Relaxed structures from a DFT study of C on Si's site at the 30° Shockley partial in Si (Fd-3m)

They can include metastable forms and reference structures, such as a clean host or a free molecule. Learned potentials proposed many of the starting structures, and made any amorphous part.

The defect in the dipole's cell (CSi575, charge +2), relaxed in r2SCAN:
576
Lattice="20.5541 -18.8822 0.9265 19.5229 18.8822 -0.7957 0 0 15.3992" pbc="T T T"
Si 11.99 9.032 -0.319
Si 16.499 5.89 -0.152
Si 25.386 6.671 -0.183
Si 25.366 9.017 -0.187
Si 14.229 9.814 -0.203
Si 27.586 9.778 -0.243
Si 14.253 12.185 -0.179
Si 16.555 3.532 -0.084
Si 23.272 3.53 -0.053
Si 23.179 5.882 -0.126
Si 18.726 6.666 -0.125
Si 18.705 9.025 -0.141
Si 20.929 9.805 -0.139
Si 20.938 12.164 -0.109
Si 23.158 12.947 -0.138
Si 16.495 12.955 -0.119
Si 23.193 15.305 -0.067
Si 21.051 2.745 -0.036
Si 16.553 15.317 -0.04
Si 18.795 16.107 -0.02
Si 12.378 -0.413 0.143
Si 18.923 -0.393 0.085
Si 14.551 0.389 0.07
Si 21.132 0.389 0.066
Si 12.422 -2.782 0.268
Si 25.763 -2.742 0.253
Si 28.089 -6.654 0.404
Si 10.289 -6.043 0.438
Si 10.283 -3.733 0.437
Si 30.325 -3.437 0.444
Si 30.323 -5.829 0.504
Si 8.057 -6.76 0.565
Si 5.878 -2.777 0.667
Si 32.583 -2.684 0.837
Si 5.953 -0.395 0.844
Si 3.786 0.41 0.94
Si 39.546 -0.407 1.068
Si 37.353 0.4 1.126
Si 4.06 2.765 1.166
Si 6.329 3.531 1.242
Si 32.798 -0.329 1.288
Si 6.376 5.897 1.322
Si 33.007 3.616 1.502
Si 33.13 5.944 1.496
Si 8.625 6.651 1.52
Si 10.874 9.845 1.579
Si 9.185 -0.626 1.715
Si 10.948 2.695 1.681
Si 13.134 5.882 1.68
Si 26.51 5.9 1.727
Si 28.735 6.627 1.663
Si 15.353 9.033 1.735
Si 28.711 8.989 1.666
Si 24.255 9.795 1.746
Si 13.174 3.518 1.763
Si 26.635 3.558 1.815
Si 19.845 5.882 1.809
Si 15.365 6.669 1.758
Si 22.063 6.662 1.798
Si 22.038 9.017 1.783
Si 17.586 9.81 1.78
Si 24.254 12.146 1.771
Si 17.603 12.172 1.809
Si 19.832 12.953 1.823
Si 28.833 -0.371 1.942
Si 24.501 0.399 1.944
Si 17.686 2.745 1.863
Si 24.418 2.75 1.881
Si 30.737 2.989 1.929
Si 19.908 3.525 1.868
Si 19.884 15.312 1.901
Si 22.109 16.107 1.878
Si 15.597 -0.4 2.043
Si 22.29 -0.392 1.981
Si 11.244 0.369 2.039
Si 17.805 0.39 2.005
Si 17.954 -16.113 2.103
Si 20.18 -15.318 2.08
Si 20.186 -3.53 2.116
Si 15.725 -2.757 2.131
Si 22.407 -2.746 2.121
Si 20.24 -12.96 2.158
Si 15.819 -12.161 2.212
Si 22.469 -12.177 2.172
Si 15.818 -9.813 2.237
Si 22.489 -9.815 2.202
Si 18.035 -9.027 2.2
Si 24.721 -9.035 2.248
Si 18.018 -6.672 2.185
Si 24.713 -6.671 2.225
Si 13.569 -5.914 2.247
Si 20.237 -5.887 2.175
Si 13.526 -3.558 2.196
Si 26.908 -3.517 2.219
Si 26.943 -5.882 2.303
Si 9.17 -2.886 2.326
Si 29.128 -2.696 2.301
Si 30.861 0.665 2.281
Si 29.2 -9.848 2.403
Si 11.387 -9.079 2.354
Si 11.374 -6.739 2.374
Si 31.448 -6.653 2.462
Si 6.946 -5.967 2.496
Si 6.962 -3.626 2.543
Si 33.693 -5.89 2.66
Si 33.732 -3.519 2.742
Si 7.255 0.366 2.695
Si 36.003 -2.767 2.816
Si 2.713 -0.406 2.857
Si 0.52 0.4 2.913
Si 36.278 -0.414 3.042
Si 34.116 0.404 3.136
Si 7.474 2.707 3.152
Si 34.191 2.782 3.317
Si 31.971 6.631 3.431
Si 9.746 3.435 3.537
Si 29.794 5.656 3.542
Si 9.751 5.827 3.478
Si 11.99 9.033 3.532
C 29.797 3.697 3.552
Si 11.986 6.651 3.578
Si 14.226 9.819 3.647
Si 27.588 9.794 3.583
Si 14.319 2.738 3.729
Si 27.965 2.916 3.681
Si 16.493 5.886 3.698
Si 23.189 5.883 3.719
Si 18.721 6.665 3.724
Si 25.403 6.668 3.668
Si 18.704 9.025 3.707
Si 25.371 9.018 3.66
Si 20.929 9.806 3.71
Si 14.246 12.191 3.671
Si 20.943 12.166 3.738
Si 23.166 12.949 3.709
Si 16.489 12.958 3.736
Si 27.776 0.503 3.837
Si 21.041 2.743 3.8
Si 16.547 3.526 3.767
Si 23.254 3.528 3.774
Si 16.541 15.319 3.819
Si 23.215 15.309 3.777
Si 18.781 16.108 3.836
Si 18.959 -0.397 3.92
Si 25.588 -0.331 3.912
Si 21.167 0.388 3.899
Si 21.266 -16.114 4.003
Si 16.876 -15.308 4.046
Si 23.51 -15.321 4.022
Si 19.056 -2.754 4.029
Si 12.225 -0.429 4.048
Si 14.44 0.386 3.95
Si 16.922 -12.952 4.119
Si 23.575 -12.96 4.101
Si 19.14 -12.167 4.091
Si 19.151 -9.807 4.12
Si 21.376 -9.023 4.123
Si 21.363 -6.661 4.107
Si 16.893 -5.907 4.109
Si 23.592 -5.875 4.134
Si 16.845 -3.549 4.055
Si 23.553 -3.509 4.067
Si 12.415 -2.776 4.124
Si 25.78 -2.698 4.106
Si 25.817 -12.185 4.164
Si 12.47 -9.897 4.248
Si 25.844 -9.816 4.186
Si 14.685 -9.069 4.17
Si 14.679 -6.708 4.159
Si 28.084 -9.035 4.301
Si 28.093 -6.654 4.252
Si 10.245 -5.92 4.292
Si 10.224 -3.558 4.299
Si 30.342 -3.444 4.287
Si 8.049 -6.739 4.404
Si 30.331 -5.834 4.35
Si 5.919 -2.797 4.509
Si 6.131 -0.432 4.632
Si 32.614 -2.703 4.662
Si 3.922 0.391 4.743
Si 30.91 0.659 4.712
Si 32.964 -0.362 5.031
Si 39.485 -0.406 4.957
Si 37.288 0.4 5.026
Si 4.079 2.756 5.006
Si 30.773 2.985 5.106
Si 6.342 3.521 5.077
Si 33.045 3.621 5.213
Si 6.384 5.89 5.163
Si 33.141 5.95 5.325
Si 8.63 6.649 5.365
Si 10.873 9.845 5.43
Si 10.92 2.682 5.546
Si 13.124 5.871 5.533
Si 28.73 6.627 5.451
Si 28.709 8.987 5.468
Si 13.158 3.503 5.617
Si 26.638 3.553 5.583
Si 26.509 5.896 5.595
Si 15.358 6.663 5.607
Si 22.065 6.662 5.641
Si 15.351 9.028 5.582
Si 22.037 9.017 5.63
Si 17.585 9.805 5.628
Si 24.254 9.793 5.593
Si 24.25 12.143 5.624
Si 28.998 -0.343 5.7
Si 17.691 2.747 5.708
Si 24.414 2.753 5.677
Si 19.911 3.527 5.712
Si 19.847 5.884 5.654
Si 17.606 12.167 5.656
Si 19.836 12.952 5.669
Si 19.892 15.311 5.743
Si 22.119 16.107 5.718
Si 15.633 -0.401 5.848
Si 17.831 0.392 5.825
Si 24.464 0.402 5.827
Si 20.168 -15.318 5.939
Si 22.263 -0.392 5.852
Si 17.938 -16.113 5.963
Si 20.235 -12.958 6.012
Si 22.465 -12.172 6.025
Si 18.037 -9.025 6.048
Si 18.016 -6.671 6.037
Si 20.235 -5.887 6.025
Si 13.533 -3.562 6.04
Si 20.183 -3.531 5.966
Si 15.731 -2.757 5.971
Si 22.402 -2.746 5.971
Si 11.089 0.35 5.988
Si 15.826 -12.155 6.054
Si 15.821 -9.808 6.085
Si 22.49 -9.809 6.052
Si 24.723 -9.028 6.098
Si 24.721 -6.662 6.073
Si 13.574 -5.917 6.085
Si 26.954 -5.869 6.147
Si 26.928 -3.498 6.064
Si 29.161 -2.678 6.137
Si 11.386 -9.084 6.171
Si 11.377 -6.744 6.169
Si 29.2 -9.85 6.252
Si 31.443 -6.653 6.316
Si 6.939 -5.969 6.349
Si 9.143 -2.875 6.303
Si 6.944 -3.629 6.423
Si 33.686 -5.889 6.516
Si 33.722 -3.518 6.601
Si 7.089 0.395 6.647
Si 35.985 -2.76 6.676
Si 2.775 -0.405 6.654
Si 0.578 0.4 6.724
Si 36.14 -0.396 6.936
Si 9.141 -0.622 6.957
Si 7.444 2.725 7.023
Si 33.929 0.424 7.051
Si 34.081 2.787 7.144
Si 29.849 3.554 7.29
Si 9.743 5.832 7.332
Si 32.027 6.711 7.272
Si 9.73 3.444 7.394
Si 29.825 5.902 7.386
Si 11.982 6.651 7.429
Si 11.99 9.032 7.381
Si 27.586 9.778 7.408
Si 27.668 2.777 7.548
Si 16.498 5.891 7.546
Si 25.388 6.667 7.519
Si 25.367 9.014 7.507
Si 14.229 9.813 7.495
Si 14.253 12.183 7.516
Si 27.857 0.431 7.635
Si 14.332 2.737 7.574
Si 21.049 2.745 7.639
Si 16.554 3.532 7.613
Si 23.271 3.53 7.603
Si 23.179 5.882 7.568
Si 18.725 6.667 7.573
Si 18.704 9.026 7.557
Si 20.929 9.805 7.559
Si 20.937 12.164 7.59
Si 23.157 12.947 7.56
Si 16.496 12.954 7.58
Si 23.192 15.305 7.632
Si 25.646 -0.389 7.729
Si 16.554 15.315 7.659
Si 18.795 16.107 7.679
Si 21.279 -16.114 7.846
Si 12.377 -0.413 7.841
Si 18.922 -0.393 7.78
Si 14.551 0.389 7.768
Si 21.131 0.39 7.757
Si 16.805 -15.319 7.883
Si 23.52 -15.324 7.863
Si 23.58 -12.962 7.945
Si 19.124 -12.177 7.942
Si 16.844 -3.535 7.905
Si 23.538 -3.53 7.913
Si 19.055 -2.748 7.879
Si 16.9 -12.962 7.969
Si 25.823 -12.191 8.008
Si 19.143 -9.817 7.969
Si 25.845 -9.82 8.033
Si 14.707 -9.035 8.019
Si 21.369 -9.033 7.973
Si 14.683 -6.684 8.011
Si 21.357 -6.672 7.955
Si 16.895 -5.891 7.96
Si 23.585 -5.89 7.982
Si 12.422 -2.782 7.965
Si 25.765 -2.74 7.952
Si 12.493 -9.825 8.096
Si 28.083 -9.037 8.149
Si 28.089 -6.655 8.102
Si 10.29 -6.044 8.131
Si 10.283 -3.733 8.132
Si 30.33 -3.441 8.145
Si 8.057 -6.761 8.238
Si 30.323 -5.833 8.204
Si 5.877 -2.777 8.366
Si 32.597 -2.716 8.533
Si 5.952 -0.395 8.544
Si 3.784 0.41 8.64
Si 39.542 -0.406 8.767
Si 37.348 0.397 8.823
Si 4.055 2.765 8.868
Si 6.325 3.531 8.944
Si 32.813 -0.378 8.989
Si 6.375 5.896 9.022
Si 33.099 3.608 9.137
Si 33.128 5.946 9.184
Si 8.624 6.65 9.22
Si 30.893 2.871 9.306
Si 28.704 6.71 9.311
Si 28.691 9.046 9.329
Si 10.873 9.842 9.279
Si 9.185 -0.627 9.414
Si 10.95 2.695 9.381
Si 13.134 5.881 9.38
Si 26.506 5.897 9.435
Si 15.353 9.035 9.435
Si 24.257 9.796 9.441
Si 24.359 2.747 9.547
Si 13.176 3.517 9.463
Si 26.556 3.545 9.481
Si 19.845 5.882 9.506
Si 15.366 6.67 9.457
Si 22.063 6.661 9.494
Si 22.04 9.016 9.48
Si 17.587 9.809 9.48
Si 24.255 12.146 9.468
Si 17.603 12.172 9.51
Si 19.833 12.952 9.523
Si 28.832 -0.377 9.643
Si 24.486 0.392 9.636
Si 17.692 2.747 9.557
Si 19.916 3.526 9.557
Si 19.883 15.312 9.601
Si 22.109 16.107 9.578
Si 15.599 -0.397 9.741
Si 22.279 -0.397 9.675
Si 11.245 0.368 9.738
Si 17.807 0.393 9.702
Si 17.925 -16.114 9.788
Si 20.16 -15.321 9.774
Si 20.182 -3.532 9.813
Si 15.728 -2.753 9.829
Si 22.401 -2.752 9.818
Si 20.234 -12.962 9.857
Si 15.816 -12.159 9.909
Si 22.465 -12.181 9.872
Si 15.821 -9.809 9.935
Si 22.485 -9.818 9.901
Si 18.037 -9.027 9.897
Si 24.718 -9.04 9.946
Si 18.017 -6.672 9.883
Si 24.71 -6.676 9.923
Si 13.572 -5.907 9.944
Si 20.236 -5.89 9.872
Si 13.528 -3.552 9.893
Si 26.904 -3.525 9.918
Si 11.39 -9.069 10.049
Si 26.941 -5.888 10.001
Si 9.171 -2.888 10.024
Si 29.127 -2.703 10
Si 30.888 0.623 9.965
Si 29.198 -9.849 10.103
Si 11.376 -6.731 10.07
Si 31.448 -6.657 10.162
Si 6.95 -5.976 10.185
Si 6.964 -3.632 10.237
Si 33.696 -5.904 10.361
Si 33.741 -3.54 10.442
Si 7.254 0.364 10.395
Si 36.007 -2.774 10.517
Si 2.711 -0.406 10.557
Si 0.516 0.399 10.613
Si 36.282 -0.42 10.742
Si 34.115 0.38 10.839
Si 7.474 2.705 10.851
Si 34.18 2.76 11.018
Si 32.026 6.713 11.13
Si 9.746 3.434 11.237
Si 29.797 3.701 11.249
Si 9.751 5.826 11.178
Si 29.789 6.01 11.245
Si 11.99 9.032 11.232
Si 11.986 6.65 11.278
Si 27.585 9.805 11.282
Si 14.325 2.738 11.429
Si 27.656 2.766 11.408
Si 16.495 5.887 11.398
Si 23.183 5.883 11.418
Si 18.723 6.663 11.424
Si 25.394 6.674 11.366
Si 18.706 9.024 11.407
Si 25.369 9.024 11.359
Si 14.227 9.817 11.35
Si 20.932 9.804 11.409
Si 14.247 12.188 11.377
Si 20.945 12.164 11.437
Si 23.168 12.948 11.408
Si 16.49 12.955 11.437
Si 27.698 0.4 11.538
Si 21.033 2.744 11.499
Si 16.556 3.527 11.467
Si 23.242 3.528 11.472
Si 16.542 15.317 11.522
Si 23.216 15.307 11.476
Si 18.781 16.107 11.537
Si 18.959 -0.393 11.619
Si 25.526 -0.399 11.611
Si 21.166 0.389 11.598
Si 21.248 -16.113 11.701
Si 16.862 -15.317 11.749
Si 23.498 -15.323 11.722
Si 19.06 -2.749 11.728
Si 12.227 -0.428 11.748
Si 14.442 0.387 11.65
Si 16.91 -12.959 11.819
Si 23.571 -12.962 11.801
Si 19.13 -12.174 11.791
Si 19.144 -9.815 11.82
Si 21.368 -9.035 11.823
Si 21.352 -6.675 11.807
Si 16.905 -5.892 11.809
Si 23.578 -5.898 11.834
Si 16.85 -3.538 11.754
Si 23.527 -3.54 11.766
Si 12.416 -2.774 11.824
Si 25.747 -2.746 11.805
Si 25.814 -12.187 11.864
Si 12.508 -9.837 11.947
Si 25.842 -9.818 11.885
Si 14.713 -9.031 11.869
Si 14.693 -6.68 11.858
Si 28.082 -9.039 12.001
Si 28.091 -6.659 11.952
Si 10.246 -5.918 11.991
Si 30.329 -5.839 12.05
Si 10.225 -3.557 11.998
Si 30.341 -3.451 11.987
Si 8.047 -6.732 12.104
Si 5.923 -2.806 12.208
Si 6.133 -0.439 12.332
Si 32.623 -2.733 12.361
Si 3.923 0.389 12.442
Si 30.932 0.622 12.428
Si 32.977 -0.406 12.735
Si 39.484 -0.406 12.659
Si 37.287 0.397 12.729
Si 4.077 2.755 12.702
Si 6.34 3.521 12.774
Si 6.383 5.89 12.862
Si 33.118 3.613 12.968
Si 33.134 5.949 13.035
Si 30.924 2.864 13.128
Si 8.629 6.648 13.065
Si 10.872 9.845 13.13
Si 10.923 2.681 13.245
Si 13.125 5.871 13.233
Si 28.699 6.713 13.203
Si 28.691 9.048 13.204
Si 13.161 3.502 13.316
Si 26.549 3.548 13.33
Si 26.5 5.899 13.288
Si 15.36 6.662 13.308
Si 22.066 6.66 13.344
Si 15.352 9.027 13.284
Si 22.04 9.015 13.332
Si 17.587 9.804 13.328
Si 24.256 9.796 13.295
Si 24.251 12.144 13.325
Si 28.985 -0.356 13.392
Si 17.698 2.748 13.413
Si 24.353 2.746 13.408
Si 19.92 3.527 13.422
Si 19.848 5.883 13.356
Si 17.608 12.166 13.356
Si 19.838 12.95 13.369
Si 19.893 15.31 13.443
Si 22.121 16.106 13.418
Si 15.635 -0.398 13.549
Si 17.834 0.394 13.527
Si 24.449 0.391 13.532
Si 20.153 -15.32 13.645
Si 22.251 -0.4 13.556
Si 17.917 -16.115 13.676
Si 20.23 -12.961 13.712
Si 22.461 -12.175 13.725
Si 18.038 -9.026 13.75
Si 18.015 -6.671 13.738
Si 20.233 -5.891 13.726
Si 13.534 -3.556 13.742
Si 20.178 -3.534 13.667
Si 15.734 -2.754 13.672
Si 22.395 -2.754 13.672
Si 11.09 0.349 13.688
Si 15.821 -12.156 13.757
Si 15.822 -9.807 13.786
Si 22.485 -9.813 13.753
Si 24.72 -9.033 13.799
Si 24.716 -6.668 13.773
Si 13.577 -5.91 13.788
Si 26.95 -5.878 13.848
Si 26.918 -3.51 13.763
Si 29.153 -2.688 13.835
Si 11.389 -9.072 13.876
Si 11.379 -6.735 13.873
Si 29.2 -9.85 13.952
Si 31.443 -6.653 14.017
Si 9.145 -2.877 14.004
Si 6.944 -5.978 14.059
Si 6.947 -3.636 14.127
Si 33.685 -5.889 14.223
Si 33.719 -3.517 14.314
Si 7.09 0.393 14.346
Si 35.983 -2.76 14.378
Si 2.776 -0.406 14.354
Si 0.58 0.4 14.424
Si 36.142 -0.396 14.641
Si 9.141 -0.624 14.657
Si 33.931 0.429 14.748
Si 7.444 2.724 14.72
Si 34.085 2.791 14.914
Si 9.743 5.832 15.031
Si 32.027 6.711 14.983
Si 9.73 3.443 15.092
Si 29.824 5.906 15.091
Si 11.982 6.651 15.129
Si 29.849 3.558 15.18
Si 27.854 0.426 15.332
Si 14.332 2.737 15.275
Si 27.663 2.774 15.25
Si 25.643 -0.391 15.429
Si 21.282 -16.114 15.544
Si 16.809 -15.319 15.626
Si 23.522 -15.324 15.56
Si 23.581 -12.962 15.644
Si 19.125 -12.177 15.644
Si 16.844 -3.535 15.607
Si 23.536 -3.531 15.614
Si 19.055 -2.749 15.582
Si 16.901 -12.962 15.673
Si 25.823 -12.191 15.708
Si 19.143 -9.817 15.672
Si 25.845 -9.82 15.733
Si 14.707 -9.036 15.72
Si 21.368 -9.033 15.675
Si 14.683 -6.685 15.712
Si 21.357 -6.672 15.657
Si 16.895 -5.892 15.662
Si 23.584 -5.891 15.683
Si 12.493 -9.825 15.799
Si 28.083 -9.036 15.85
